Relaxed point defects in BeSiN2 (Pna21)

Each is one defect in a periodic cell, named by the atoms that it adds and removes. Nearby atoms may have rearranged, and its site needn't be the most stable one. Unless it was free, the lattice is the bulk crystal's, which may come from another functional.

N in place of one Si atom (Be32N65Si31, charge -1), loosely relaxed in r2SCAN:
128
Lattice="0 5.7413 -9.3458 0 -5.7413 -9.3458 -9.9414 5.7413 0" pbc="T T T"
N -2.043 2.136 -16.922
N -4.568 3.563 -16.946
N -7.054 5.027 -16.945
N -9.507 6.461 -16.913
Be -0.407 -0.72 -16.359
Si -2.895 0.725 -16.37
Si -5.388 2.146 -16.362
Be -7.867 3.581 -16.359
N -0.425 -0.741 -14.59
N -2.881 0.7 -14.622
N -5.362 2.167 -14.612
N -0.4 2.152 -14.597
N -7.88 3.6 -14.586
N -2.903 3.605 -14.583
N -5.392 4.998 -14.578
N -7.84 6.433 -14.607
Si -2.067 -0.718 -14.031
Be -4.554 0.715 -14.023
Be -7.046 2.145 -14.023
Be -2.066 2.144 -14.021
Si -9.524 3.585 -14.025
Si -4.542 3.583 -14.022
Si -7.034 5.012 -14.018
Be -9.528 6.463 -14.022
N -2.116 -0.698 -12.298
N -4.556 0.736 -12.251
N -9.549 3.582 -12.284
N -4.582 3.566 -12.273
N -7.071 5.028 -12.266
N -2.091 5.04 -12.273
N -9.507 6.499 -12.277
N -9.545 9.316 -12.28
N -7.04 2.131 -12.246
N -2.067 2.132 -12.244
N -4.543 6.47 -12.242
N -7.025 7.864 -12.24
Si -0.401 -3.57 -11.667
Be -2.884 -2.149 -11.684
Be -5.379 -0.724 -11.682
Be -0.425 -0.689 -11.674
Si -7.879 0.71 -11.682
Si -2.913 0.715 -11.677
Si -5.401 2.149 -11.684
Si -0.421 2.156 -11.689
Be -7.912 3.574 -11.689
Be -2.899 3.588 -11.683
Be -5.394 5.013 -11.679
Si -7.887 6.453 -11.684
N -0.499 -0.526 -10.035
N -0.35 -3.62 -9.935
N -2.891 -2.132 -9.916
N -5.388 -0.75 -9.909
N -7.838 0.677 -9.936
N -2.928 0.713 -9.932
N -5.385 2.169 -9.936
N -0.401 2.205 -9.945
N -7.955 3.535 -9.887
N -2.923 3.616 -9.911
N -5.441 4.98 -9.908
N -0.42 5.011 -9.911
N -7.858 6.434 -9.939
N -2.874 6.447 -9.935
N -5.358 7.907 -9.934
N -7.876 9.338 -9.91
Si -4.524 -2.158 -9.351
Si -2.025 -0.703 -9.373
Be -2.08 2.148 -9.357
N -9.375 3.535 -9.386
Si -2.06 5.027 -9.353
Be -9.561 6.451 -9.371
Si -9.519 9.338 -9.353
Be -2.005 -3.553 -9.343
Si -7.025 -0.736 -9.349
Be -9.512 0.728 -9.339
Be -4.564 0.713 -9.347
Be -7.066 2.117 -9.329
Si -4.564 3.583 -9.349
Si -7.095 5.002 -9.332
Be -4.566 6.453 -9.349
Be -7.043 7.878 -9.349
N -2.078 -0.709 -7.611
N -4.543 0.726 -7.569
N -7.021 2.117 -7.569
N -2.06 2.131 -7.579
N -4.577 3.563 -7.6
N -7.06 5.032 -7.593
N -2.089 5.038 -7.604
N -9.514 6.478 -7.58
N -4.542 6.472 -7.579
N -7.029 7.866 -7.574
N -9.544 9.311 -7.603
N -9.479 3.563 -7.44
Be -0.382 -0.75 -7.05
Si -0.394 -3.582 -7.02
Be -2.876 -2.153 -7.02
Be -5.376 -0.728 -7.011
Si -7.872 0.707 -7.009
Si -2.894 0.704 -7.023
Si -5.386 2.14 -7.009
Si -0.417 2.145 -7.023
Be -7.869 3.572 -6.989
Be -2.895 3.584 -7.018
Be -5.383 5.017 -7.015
Si -7.883 6.449 -7.015
N -2.873 0.695 -5.268
N -5.356 2.162 -5.261
N -0.392 2.166 -5.273
N -7.843 6.433 -5.264
N -0.417 -0.734 -5.232
N -7.855 3.594 -5.207
N -2.907 3.601 -5.247
N -5.387 5 -5.238
Si -2.052 -0.721 -4.677
Be -4.549 0.712 -4.673
Be -7.035 2.143 -4.665
Be -2.063 2.147 -4.675
Si -9.516 3.579 -4.693
Si -4.542 3.583 -4.675
Si -7.026 5.016 -4.669
Be -9.528 6.455 -4.674
N -2.05 2.136 -2.899
N -4.575 3.564 -2.928
N -7.055 5.038 -2.923
N -9.511 6.481 -2.908
Be -0.405 -0.715 -2.343
Si -2.897 0.721 -2.335
Si -5.388 2.146 -2.335
Be -7.87 3.583 -2.343

N in place of one Si atom (Be32N65Si31, charge -3), loosely relaxed in r2SCAN:
128
Lattice="0 5.7413 -9.3458 0 -5.7413 -9.3458 -9.9414 5.7413 0" pbc="T T T"
N -7.063 5.045 -16.957
N -2.075 2.127 -16.903
N -4.569 3.571 -16.95
N -9.532 6.468 -16.915
Be -0.412 -0.72 -16.372
Si -2.911 0.713 -16.364
Si -5.391 2.151 -16.365
Be -7.874 3.588 -16.37
N -0.428 -0.764 -14.597
N -2.903 0.675 -14.61
N -5.359 2.172 -14.614
N -7.886 3.605 -14.597
N -2.909 3.61 -14.572
N -5.399 5.002 -14.6
N -7.849 6.447 -14.63
N -0.485 2.034 -14.523
Si -2.06 -0.73 -14.028
Be -4.55 0.71 -14.018
Be -7.045 2.145 -14.026
Be -2.084 2.118 -13.99
Si -9.532 3.567 -14.019
Si -4.55 3.593 -14.021
Si -7.044 5.03 -14.041
Be -9.552 6.439 -14.004
N -9.547 9.313 -12.364
N -2.078 -0.711 -12.282
N -7.024 2.128 -12.272
N -9.56 3.548 -12.293
N -4.591 3.571 -12.275
N -2.124 5.037 -12.254
N -7.068 5.057 -12.309
N -9.502 6.473 -12.267
N -4.559 6.479 -12.253
N -7.016 7.883 -12.263
N -4.533 0.735 -12.233
N -2.079 2.13 -12.229
Be -2.876 -2.171 -11.689
Be -5.38 -0.716 -11.679
Be -0.346 -0.742 -11.686
Si -7.892 0.731 -11.681
Si -2.884 0.7 -11.67
Si -5.399 2.15 -11.683
Si -0.401 2.177 -11.742
Be -7.908 3.585 -11.727
Be -2.912 3.585 -11.671
Be -5.422 5.024 -11.657
Si -7.869 6.477 -11.704
Si -0.438 -3.602 -11.585
N -7.908 3.586 -10.068
N -0.533 -3.755 -9.952
N -0.269 -0.708 -9.976
N -0.39 2.178 -9.971
N -7.825 6.526 -9.979
N -2.883 -2.147 -9.919
N -5.383 -0.739 -9.908
N -2.81 0.642 -9.931
N -7.857 0.694 -9.94
N -5.382 2.163 -9.942
N -2.944 3.591 -9.906
N -5.481 5.005 -9.894
N -0.444 4.966 -9.927
N -2.958 6.4 -9.929
N -5.354 7.929 -9.941
N -7.88 9.357 -9.925
Be -2.023 -3.621 -9.356
Si -4.515 -2.149 -9.355
Si -1.919 -0.799 -9.359
Si -7.039 -0.712 -9.366
Be -4.537 0.706 -9.354
Be -9.591 0.771 -9.366
Be -2.059 2.133 -9.37
Be -7.163 2.178 -9.37
Si -4.604 3.612 -9.36
Si -2.079 5.015 -9.369
Be -4.61 6.425 -9.355
Be -9.488 6.468 -9.382
Be -7.034 7.906 -9.371
Si -9.526 9.327 -9.375
Si -7.257 5.001 -9.336
N -9.055 4.277 -9.25
N -2.054 -0.725 -7.607
N -4.54 0.73 -7.589
N -7.046 2.141 -7.591
N -2.057 2.123 -7.586
N -4.586 3.569 -7.604
N -7.053 5.04 -7.578
N -2.101 5.031 -7.609
N -9.512 6.488 -7.579
N -4.556 6.474 -7.571
N -7.031 7.878 -7.575
N -9.548 9.309 -7.617
Si -0.434 -3.603 -6.963
Be -2.872 -2.164 -7.008
Be -5.384 -0.722 -7.025
Si -7.897 0.73 -7.032
Si -2.891 0.694 -7.033
Si -0.415 2.147 -7.022
Si -5.403 2.15 -7.033
Be -2.904 3.58 -7.028
Be -5.407 5.026 -7.023
Si -7.88 6.446 -7.01
Be -0.389 -0.724 -6.943
N -9.534 3.574 -6.906
Be -7.882 3.6 -6.949
N -2.901 0.693 -5.279
N -5.353 2.164 -5.282
N -0.4 2.166 -5.28
N -2.911 3.599 -5.251
N -7.842 6.438 -5.261
N -0.464 -0.643 -5.165
N -7.775 3.595 -5.165
N -5.379 5.015 -5.23
Si -9.534 3.562 -4.968
Be -4.56 0.721 -4.683
Be -2.076 2.14 -4.673
Be -7.027 2.161 -4.667
Si -4.548 3.587 -4.686
Si -7.019 5.025 -4.651
Si -2.073 -0.705 -4.648
Be -9.543 6.467 -4.64
N -2.079 2.128 -2.93
N -4.573 3.573 -2.935
N -7.044 5.064 -2.908
N -9.507 6.487 -2.911
Be -0.394 -0.736 -2.382
Be -7.903 3.599 -2.4
Si -2.915 0.725 -2.322
Si -5.391 2.156 -2.341

N in place of one Si atom (Be32N65Si31, charge -5), loosely relaxed in r2SCAN:
128
Lattice="0 5.7413 -9.3458 0 -5.7413 -9.3458 -9.9414 5.7413 0" pbc="T T T"
N -2.08 2.139 -16.895
N -4.588 3.566 -16.946
N -7.083 5.03 -16.949
N -9.496 6.568 -16.899
Be -0.391 -0.675 -16.418
Si -2.911 0.72 -16.369
Si -5.403 2.143 -16.371
Be -7.885 3.587 -16.378
N -0.43 -0.752 -14.604
N -2.909 0.681 -14.617
N -5.362 2.167 -14.624
N -7.888 3.598 -14.599
N -2.913 3.612 -14.566
N -5.4 4.997 -14.593
N -7.854 6.426 -14.593
N -0.496 2.042 -14.49
Si -2.065 -0.72 -14.026
Be -4.563 0.702 -14.019
Be -7.048 2.123 -14.038
Be -2.089 2.12 -13.967
Si -9.536 3.578 -14.015
Si -4.552 3.584 -14.023
Si -7.044 5.017 -14.028
Be -9.554 6.439 -13.979
N -2.123 -0.711 -12.297
N -4.55 0.73 -12.251
N -7.017 2.116 -12.309
N -9.56 3.547 -12.292
N -4.59 3.564 -12.281
N -7.049 5.044 -12.298
N -2.142 5.042 -12.254
N -9.507 6.46 -12.254
N -4.555 6.482 -12.25
N -9.571 9.302 -12.345
N -2.089 2.12 -12.213
N -7.023 7.851 -12.227
Be -2.889 -2.161 -11.684
Be -5.401 -0.71 -11.668
Si -7.888 0.733 -11.685
Si -2.911 0.697 -11.651
Si -5.405 2.142 -11.674
Si -0.408 2.162 -11.714
Be -7.889 3.575 -11.717
Be -2.906 3.584 -11.657
Be -5.378 5.024 -11.686
Si -7.887 6.447 -11.686
Si -0.461 -3.612 -11.64
Be -0.389 -0.744 -11.584
N -0.659 -3.832 -10.053
N -7.646 3.63 -10.107
N -0.472 -0.605 -9.981
N -7.795 0.731 -9.97
N -0.382 2.144 -9.953
N -0.496 4.865 -9.997
N -7.832 6.47 -9.951
N -2.929 -2.133 -9.917
N -5.41 -0.74 -9.897
N -2.924 0.675 -9.915
N -5.297 2.147 -9.948
N -2.924 3.596 -9.9
N -5.356 5.03 -9.925
N -2.967 6.41 -9.927
N -5.368 7.92 -9.931
N -7.889 9.353 -9.923
Be -2.061 -3.605 -9.368
Si -4.545 -2.141 -9.353
Si -7.073 -0.695 -9.367
Si -1.974 -0.747 -9.373
Be -2.066 2.126 -9.379
Si -4.555 3.582 -9.359
Si -7.025 5.036 -9.418
Si -2.042 5.031 -9.388
Be -9.577 6.38 -9.39
Be -4.563 6.445 -9.356
Be -7.062 7.906 -9.37
Si -9.549 9.329 -9.396
Be -4.549 0.717 -9.348
Be -9.267 1.635 -9.254
Be -7.127 2.19 -9.282
N -8.539 3.105 -9.043
N -7.062 5.037 -7.673
N -2.089 -0.722 -7.596
N -4.526 0.719 -7.566
N -2.058 2.124 -7.581
Be -8.084 3.542 -7.571
N -4.57 3.565 -7.598
N -2.086 5.052 -7.617
N -9.523 6.477 -7.573
N -4.562 6.467 -7.574
N -7.042 7.864 -7.581
N -9.552 9.319 -7.625
N -6.94 2.06 -7.508
Be -2.884 -2.153 -7.009
Be -5.395 -0.718 -7.025
Si -7.87 0.739 -6.992
Si -2.889 0.691 -7.027
Si -5.361 2.135 -6.984
Si -0.411 2.152 -7.033
Be -2.89 3.594 -7.034
Be -5.419 4.995 -7.023
Si -7.888 6.415 -7.038
Si -0.45 -3.577 -6.904
Be -0.43 -0.71 -6.942
N -9.568 3.612 -6.861
N -2.903 0.697 -5.275
N -0.401 2.177 -5.289
N -2.913 3.611 -5.261
N -7.838 6.412 -5.289
N -0.475 -0.632 -5.151
N -5.326 2.16 -5.239
N -5.39 5.003 -5.238
Si -9.516 3.573 -4.953
N -7.794 3.568 -5.042
Be -4.55 0.725 -4.667
Be -2.087 2.146 -4.69
Be -7.04 2.161 -4.651
Si -4.546 3.592 -4.669
Si -7.039 4.989 -4.652
Be -9.54 6.465 -4.65
Si -2.075 -0.699 -4.638
N -2.105 2.139 -2.971
N -4.591 3.574 -2.924
N -7.039 5.07 -2.903
N -9.498 6.485 -2.938
Be -7.917 3.597 -2.419
Be -0.395 -0.747 -2.347
Si -2.907 0.736 -2.318
Si -5.402 2.149 -2.332

N in place of one Si atom (Be32N65Si31, charge -2, atomic moments summing to 0.7 μB), loosely relaxed in r2SCAN:
128
Lattice="0 5.7413 -9.3458 0 -5.7413 -9.3458 -9.9414 5.7413 0" pbc="T T T"
N -7.06 5.033 -16.954
N -2.033 2.148 -16.928
N -4.569 3.565 -16.948
N -9.515 6.493 -16.924
Be -0.406 -0.705 -16.369
Si -2.895 0.733 -16.376
Si -5.393 2.148 -16.37
Be -7.871 3.583 -16.372
N -0.43 -0.741 -14.604
N -2.897 0.698 -14.629
N -5.361 2.169 -14.622
N -7.877 3.603 -14.603
N -2.905 3.616 -14.576
N -5.393 5.002 -14.585
N -7.844 6.437 -14.616
N -0.471 2.054 -14.518
Si -2.067 -0.71 -14.032
Be -4.549 0.714 -14.029
Be -7.044 2.137 -14.038
Be -2.079 2.13 -13.988
Si -9.524 3.598 -14.046
Si -4.544 3.587 -14.027
Si -7.037 5.02 -14.03
Be -9.548 6.451 -13.991
N -9.545 9.323 -12.361
N -2.114 -0.696 -12.299
N -4.547 0.733 -12.253
N -7.027 2.122 -12.274
N -9.539 3.595 -12.315
N -4.585 3.567 -12.279
N -7.067 5.029 -12.282
N -2.114 5.042 -12.252
N -9.507 6.485 -12.262
N -2.081 2.136 -12.229
N -4.541 6.475 -12.235
N -7.022 7.852 -12.231
Si -0.373 -3.556 -11.716
Be -2.876 -2.141 -11.68
Be -5.375 -0.722 -11.68
Si -7.869 0.712 -11.688
Si -2.905 0.715 -11.664
Si -5.395 2.144 -11.695
Si -0.407 2.184 -11.734
Be -7.901 3.567 -11.72
Be -2.904 3.588 -11.678
Be -5.402 5.011 -11.683
Si -7.891 6.445 -11.681
Be -0.415 -0.685 -11.629
N -0.238 -3.548 -9.981
N -0.488 -0.56 -10.003
N -0.405 2.218 -9.968
N -7.948 3.472 -9.988
N -2.881 -2.128 -9.912
N -5.382 -0.754 -9.91
N -7.829 0.669 -9.942
N -2.935 0.71 -9.922
N -5.375 2.161 -9.946
N -2.928 3.626 -9.91
N -5.462 4.966 -9.915
N -0.415 5.024 -9.925
N -7.862 6.417 -9.94
N -2.854 6.467 -9.93
N -5.355 7.907 -9.933
N -7.877 9.332 -9.923
Si -4.516 -2.159 -9.351
Si -7.023 -0.746 -9.359
Si -1.995 -0.696 -9.366
Be -2.076 2.147 -9.371
N -9.287 3.195 -9.374
Si -4.57 3.582 -9.353
Si -7.142 4.951 -9.355
Si -2.054 5.033 -9.361
Be -9.579 6.424 -9.383
Be -7.052 7.864 -9.356
Si -9.521 9.338 -9.373
Be -1.983 -3.527 -9.338
Be -9.496 0.724 -9.347
Be -4.56 0.712 -9.349
Be -7.056 2.113 -9.35
Be -4.579 6.453 -9.35
N -2.09 -0.699 -7.599
N -4.552 0.732 -7.572
N -7.03 2.129 -7.579
N -2.065 2.137 -7.58
N -4.582 3.565 -7.603
N -7.083 5.013 -7.61
N -2.089 5.046 -7.611
N -9.523 6.488 -7.578
N -4.545 6.474 -7.588
N -7.033 7.86 -7.581
N -9.549 9.322 -7.616
Be -2.87 -2.139 -7.013
Be -5.381 -0.723 -7.016
Be -0.414 -0.706 -6.961
Si -7.88 0.72 -7.017
Si -2.904 0.711 -7.018
Si -5.397 2.146 -7.009
Si -0.418 2.154 -7.029
Be -2.897 3.589 -7.022
Be -5.395 5.015 -7.025
Si -7.893 6.436 -7.025
Si -0.407 -3.577 -6.935
N -9.521 3.615 -6.905
Be -7.871 3.579 -6.934
N -2.899 0.712 -5.26
N -5.351 2.163 -5.261
N -0.394 2.182 -5.279
N -7.839 6.423 -5.274
N -0.468 -0.628 -5.163
N -7.768 3.582 -5.157
N -2.905 3.605 -5.249
N -5.375 5.011 -5.241
Si -9.528 3.586 -4.956
Si -2.073 -0.697 -4.651
Be -4.554 0.722 -4.674
Be -2.066 2.154 -4.682
Si -4.542 3.588 -4.679
Si -7.011 5.015 -4.656
Be -9.536 6.468 -4.665
Be -7.028 2.148 -4.647
N -2.037 2.138 -2.895
N -4.572 3.563 -2.93
N -7.039 5.048 -2.913
N -9.497 6.49 -2.915
Be -0.391 -0.738 -2.397
Be -7.903 3.582 -2.396
Si -2.895 0.729 -2.328
Si -5.391 2.148 -2.333

N in place of one Si atom (Be32N65Si31, charge -4, atomic moments summing to 0.7 μB), loosely relaxed in r2SCAN:
128
Lattice="0 5.7413 -9.3458 0 -5.7413 -9.3458 -9.9414 5.7413 0" pbc="T T T"
N -2.088 2.135 -16.898
N -4.59 3.567 -16.945
N -7.082 5.03 -16.948
N -9.495 6.565 -16.909
Be -0.395 -0.681 -16.413
Si -2.916 0.717 -16.368
Si -5.405 2.145 -16.37
Be -7.89 3.586 -16.374
N -0.43 -0.75 -14.602
N -2.911 0.679 -14.615
N -5.367 2.167 -14.622
N -7.889 3.598 -14.594
N -2.915 3.612 -14.569
N -5.404 4.997 -14.588
N -7.849 6.429 -14.597
N -0.492 2.045 -14.502
Si -2.065 -0.721 -14.024
Be -4.564 0.702 -14.023
Be -7.052 2.126 -14.038
Be -2.091 2.121 -13.974
Si -9.537 3.58 -14.011
Si -4.551 3.584 -14.026
Si -7.046 5.015 -14.022
Be -9.558 6.441 -13.981
N -9.57 9.305 -12.352
N -2.117 -0.711 -12.292
N -4.55 0.727 -12.25
N -7.021 2.117 -12.295
N -9.553 3.551 -12.284
N -4.591 3.565 -12.282
N -7.059 5.033 -12.282
N -2.143 5.039 -12.258
N -9.511 6.463 -12.254
N -4.557 6.482 -12.251
N -2.089 2.122 -12.219
N -7.026 7.855 -12.234
Be -2.889 -2.159 -11.678
Be -5.4 -0.716 -11.673
Si -7.893 0.722 -11.694
Si -2.907 0.697 -11.655
Si -5.397 2.14 -11.695
Si -0.41 2.167 -11.719
Be -7.893 3.556 -11.724
Be -2.903 3.583 -11.664
Be -5.379 5.025 -11.692
Si -7.891 6.453 -11.693
Si -0.452 -3.6 -11.622
Be -0.392 -0.739 -11.579
N -7.682 3.622 -10.057
N -0.6 -3.749 -10.008
N -0.456 -0.617 -9.962
N -7.786 0.721 -9.968
N -5.322 2.157 -9.951
N -0.386 2.15 -9.956
N -0.491 4.881 -9.992
N -7.834 6.472 -9.957
N -2.924 -2.132 -9.914
N -5.409 -0.741 -9.899
N -2.921 0.679 -9.919
N -2.926 3.595 -9.905
N -5.365 5.024 -9.927
N -2.948 6.417 -9.931
N -5.368 7.919 -9.934
N -7.892 9.348 -9.925
Be -2.047 -3.594 -9.359
Si -4.541 -2.144 -9.352
Si -7.066 -0.717 -9.363
Si -1.972 -0.745 -9.368
Be -2.065 2.127 -9.377
Si -4.547 3.591 -9.356
Si -2.043 5.03 -9.386
Si -7.014 5.071 -9.4
Be -9.583 6.392 -9.384
Be -4.555 6.455 -9.356
Be -7.061 7.909 -9.368
Si -9.552 9.332 -9.393
Be -4.542 0.706 -9.348
Be -6.973 2.09 -9.338
Be -9.238 1.527 -9.242
N -8.487 3.08 -9.052
N -7.074 5.041 -7.666
N -2.099 -0.716 -7.595
N -4.538 0.726 -7.568
N -6.961 2.068 -7.556
N -2.065 2.129 -7.58
N -4.578 3.569 -7.602
N -2.089 5.049 -7.617
N -9.529 6.484 -7.571
N -4.566 6.466 -7.576
N -7.045 7.866 -7.58
N -9.555 9.321 -7.623
Be -8.074 3.556 -7.514
Be -2.887 -2.152 -7.009
Be -5.395 -0.721 -7.022
Si -7.876 0.729 -6.992
Si -2.897 0.697 -7.024
Si -5.372 2.143 -6.992
Si -0.419 2.157 -7.027
Be -2.89 3.594 -7.03
Be -5.417 5.002 -7.019
Si -7.899 6.428 -7.03
Si -0.463 -3.578 -6.913
Be -0.444 -0.7 -6.946
N -9.592 3.617 -6.906
N -2.908 0.702 -5.271
N -5.342 2.163 -5.251
N -0.404 2.18 -5.281
N -2.916 3.609 -5.257
N -7.843 6.415 -5.283
N -0.476 -0.631 -5.155
N -5.394 5.004 -5.241
N -7.802 3.571 -5.081
Si -9.526 3.576 -4.959
Be -4.556 0.725 -4.671
Be -2.084 2.147 -4.681
Be -7.047 2.166 -4.655
Si -4.55 3.591 -4.673
Si -7.043 4.989 -4.659
Si -2.08 -0.698 -4.643
Be -9.548 6.469 -4.646
N -2.093 2.136 -2.95
N -4.59 3.572 -2.927
N -7.045 5.063 -2.908
N -9.507 6.489 -2.923
Be -0.401 -0.751 -2.351
Be -7.922 3.594 -2.418
Si -2.91 0.732 -2.323
Si -5.403 2.151 -2.335

Be in place of one N atom (Be33N63Si32, charge +1), loosely relaxed in r2SCAN:
128
Lattice="0 5.7413 -9.3458 0 -5.7413 -9.3458 -9.9414 5.7413 0" pbc="T T T"
N -2.023 2.199 -16.927
N -4.595 3.55 -16.945
N -7.084 5.03 -16.949
Be -0.413 -0.68 -16.366
Si -2.849 0.762 -16.366
Si -5.398 2.129 -16.356
Be -7.877 3.57 -16.364
N -0.422 -0.735 -14.611
N -2.871 0.715 -14.622
N -5.37 2.158 -14.614
N -0.395 2.18 -14.571
N -7.878 3.592 -14.606
N -2.918 3.609 -14.57
N -5.396 4.995 -14.592
N -7.846 6.441 -14.618
Si -9.524 3.585 -14.059
Si -2.065 -0.712 -14.046
Be -4.54 0.727 -14.017
Be -7.04 2.138 -14.031
Be -2.069 2.156 -14.011
Si -4.56 3.579 -14.019
Si -7.037 5.016 -14.044
Be -9.53 6.468 -14.037
N -2.114 -0.703 -12.309
N -4.549 0.728 -12.253
N -7.023 2.105 -12.289
N -9.559 3.562 -12.324
N -4.587 3.566 -12.269
N -7.061 5.037 -12.305
N -9.521 6.481 -12.275
N -9.543 9.316 -12.257
N -2.069 2.136 -12.239
N -2.114 5.037 -12.227
N -4.556 6.466 -12.236
N -7.033 7.857 -12.229
Be -0.445 -0.709 -11.765
Be -7.844 3.561 -11.779
Si -0.433 -3.597 -11.727
Be -2.901 -2.154 -11.694
Be -5.376 -0.725 -11.669
Si -7.876 0.717 -11.68
Si -2.911 0.713 -11.693
Si -5.395 2.141 -11.692
Si -0.425 2.149 -11.694
Be -2.91 3.582 -11.664
Be -5.396 5.015 -11.687
Si -7.89 6.44 -11.702
N -0.481 -0.704 -10.052
N -7.823 3.547 -10.087
N -0.406 -3.573 -9.993
N -2.919 -2.137 -9.917
N -5.398 -0.748 -9.906
N -7.846 0.696 -9.937
N -2.897 0.697 -9.94
N -5.36 2.159 -9.94
N -0.402 2.159 -9.94
N -2.913 3.61 -9.898
N -5.414 5 -9.879
N -0.415 5.007 -9.898
N -7.876 6.405 -9.948
N -2.884 6.451 -9.92
N -5.374 7.895 -9.925
N -7.878 9.327 -9.905
Si -9.491 3.62 -9.551
Be -2.054 -3.569 -9.355
Si -7.041 -0.731 -9.354
Si -2.068 -0.721 -9.381
Be -4.563 0.706 -9.363
Be -9.53 0.755 -9.351
Be -7.038 2.143 -9.388
Be -2.086 2.144 -9.361
Si -4.554 3.582 -9.352
Si -7.085 4.954 -9.413
Be -9.565 6.42 -9.422
Be -7.055 7.856 -9.36
Si -9.522 9.317 -9.36
Si -4.556 -2.165 -9.349
Si -2.058 5.03 -9.349
Be -4.565 6.45 -9.341
Be -9.098 4.355 -7.714
N -2.11 -0.704 -7.6
N -4.558 0.71 -7.583
N -9.506 0.841 -7.585
N -7.002 2.126 -7.569
N -2.08 2.117 -7.579
N -4.572 3.561 -7.592
N -7.348 4.886 -7.64
N -2.077 5.055 -7.601
N -9.574 6.34 -7.561
N -4.526 6.463 -7.564
N -7.047 7.8 -7.579
N -9.548 9.269 -7.61
Si -0.358 -3.411 -6.99
Be -2.915 -2.154 -7.005
Be -5.399 -0.743 -7.012
Si -7.884 0.72 -7.016
Si -2.939 0.712 -7.008
Si -5.357 2.12 -7.006
Si -0.45 2.133 -7.024
Be -2.875 3.593 -7.011
Si -7.906 6.424 -6.989
Be -5.173 5.006 -6.937
Be -7.498 3.482 -6.76
Be -0.682 -0.558 -6.75
N -2.891 0.69 -5.26
N -0.393 2.15 -5.285
N -5.358 2.159 -5.26
N -2.906 3.602 -5.251
N -7.851 6.411 -5.262
N -7.831 3.589 -5.152
N -5.38 4.994 -5.239
N -0.461 -0.708 -5.135
Be -4.568 0.703 -4.662
Be -2.083 2.143 -4.68
Si -9.516 3.589 -4.66
Si -4.534 3.569 -4.659
Si -2.108 -0.723 -4.608
Be -7.027 2.112 -4.624
Si -7.008 5.029 -4.627
Be -9.533 6.466 -4.637
N -2.077 2.125 -2.921
N -4.583 3.558 -2.921
N -7.05 5.037 -2.901
N -9.513 6.47 -2.904
Be -0.409 -0.72 -2.323
Si -2.92 0.723 -2.317
Si -5.398 2.138 -2.325
Be -7.868 3.576 -2.327

Be in place of one N atom (Be33N63Si32, charge +3), loosely relaxed in r2SCAN:
128
Lattice="0 5.7413 -9.3458 0 -5.7413 -9.3458 -9.9414 5.7413 0" pbc="T T T"
N -2.072 2.153 -16.95
N -4.593 3.564 -16.958
N -7.07 5.042 -16.956
N -9.517 6.479 -16.947
Be -0.436 -0.726 -16.372
Si -2.911 0.721 -16.379
Si -5.414 2.156 -16.372
Be -7.892 3.589 -16.367
N -0.391 2.19 -14.671
N -0.438 -0.728 -14.602
N -2.905 0.699 -14.629
N -5.391 2.163 -14.621
N -7.903 3.607 -14.594
N -2.932 3.606 -14.602
N -5.418 5.004 -14.595
N -7.873 6.429 -14.611
Si -2.068 -0.708 -14.031
Be -4.545 0.776 -14.027
Be -7.07 2.184 -14.024
Be -2.103 2.162 -14.043
Si -9.543 3.595 -14.029
Si -4.57 3.585 -14.03
Si -7.056 5.004 -14.019
Be -9.552 6.449 -14.036
N -2.107 -0.706 -12.284
N -4.57 0.725 -12.279
N -2.08 2.134 -12.277
N -9.571 3.57 -12.278
N -4.6 3.567 -12.284
N -7.09 5.032 -12.271
N -2.112 5.042 -12.29
N -9.546 6.473 -12.26
N -4.577 6.481 -12.276
N -9.561 9.311 -12.311
N -7.06 2.136 -12.249
N -7.061 7.867 -12.25
Si -0.455 -3.591 -11.706
Be -2.906 -2.153 -11.681
Be -5.397 -0.717 -11.679
Be -0.43 -0.727 -11.705
Si -7.916 0.74 -11.663
Si -2.92 0.717 -11.706
Si -5.415 2.147 -11.704
Si -0.446 2.151 -11.702
Be -7.902 3.582 -11.714
Be -2.914 3.586 -11.705
Be -5.409 5.017 -11.703
Si -7.914 6.446 -11.684
N -2.892 0.695 -9.958
N -0.412 2.165 -9.954
N -2.908 6.436 -9.955
N -0.428 -3.6 -9.947
N -2.928 -2.137 -9.919
N -0.433 -0.755 -9.875
N -5.413 -0.744 -9.929
N -7.869 0.705 -9.927
N -5.382 2.157 -9.949
N -7.905 3.585 -9.881
N -2.923 3.603 -9.932
N -5.422 5.005 -9.922
N -0.44 5 -9.931
N -7.88 6.436 -9.938
N -5.39 7.905 -9.946
N -7.899 9.343 -9.923
Be -2.112 -3.597 -9.376
Si -4.569 -2.16 -9.362
Si -7.052 -0.726 -9.362
Si -2.088 -0.724 -9.363
Be -9.548 0.695 -9.369
Be -4.561 0.69 -9.403
Be -7.053 2.141 -9.39
Be -2.09 2.151 -9.372
Si -9.559 3.545 -9.387
Si -4.561 3.589 -9.401
Si -7.059 5.024 -9.38
Si -2.08 5.021 -9.373
Be -9.554 6.464 -9.358
Be -4.574 6.464 -9.375
Be -7.066 7.892 -9.359
Si -9.54 9.327 -9.366
N -2.09 -0.703 -7.603
N -4.543 0.678 -7.618
N -2.089 2.137 -7.589
N -7.046 2.158 -7.556
N -4.603 3.561 -7.635
N -7.124 5.008 -7.606
N -2.107 5.044 -7.62
N -9.55 6.483 -7.574
N -4.56 6.483 -7.593
N -7.054 7.863 -7.586
N -9.563 9.318 -7.615
Be -7.987 3.572 -7.22
Si -0.432 -3.603 -7.075
Si -5.343 2.076 -7.14
Be -5.349 5.07 -7.12
Be -2.924 -2.154 -7.019
Be -5.405 -0.755 -7.022
Si -7.895 0.693 -7.011
Si -2.916 0.718 -7.025
Si -0.452 2.186 -7.021
Be -2.904 3.598 -7.032
Si -7.91 6.475 -7.016
Be -0.555 -0.493 -6.941
Be -6.393 3.554 -5.917
N -0.446 -0.726 -5.269
N -2.918 0.706 -5.279
N -5.442 2.248 -5.348
N -0.425 2.18 -5.273
N -7.896 3.642 -5.287
N -2.92 3.615 -5.256
N -5.507 4.901 -5.295
N -7.893 6.482 -5.267
Si -2.104 -0.721 -4.68
Be -4.574 0.668 -4.677
Be -2.086 2.151 -4.681
Si -9.559 3.593 -4.699
Be -9.567 6.496 -4.669
Be -7.115 2.035 -4.591
Si -4.502 3.581 -4.637
Si -7.111 5.135 -4.6
N -2.092 2.137 -2.915
N -4.601 3.568 -2.93
N -7.095 5.056 -2.907
N -9.544 6.478 -2.909
Be -0.436 -0.718 -2.351
Si -2.932 0.717 -2.355
Si -5.417 2.144 -2.337
Be -7.9 3.584 -2.332
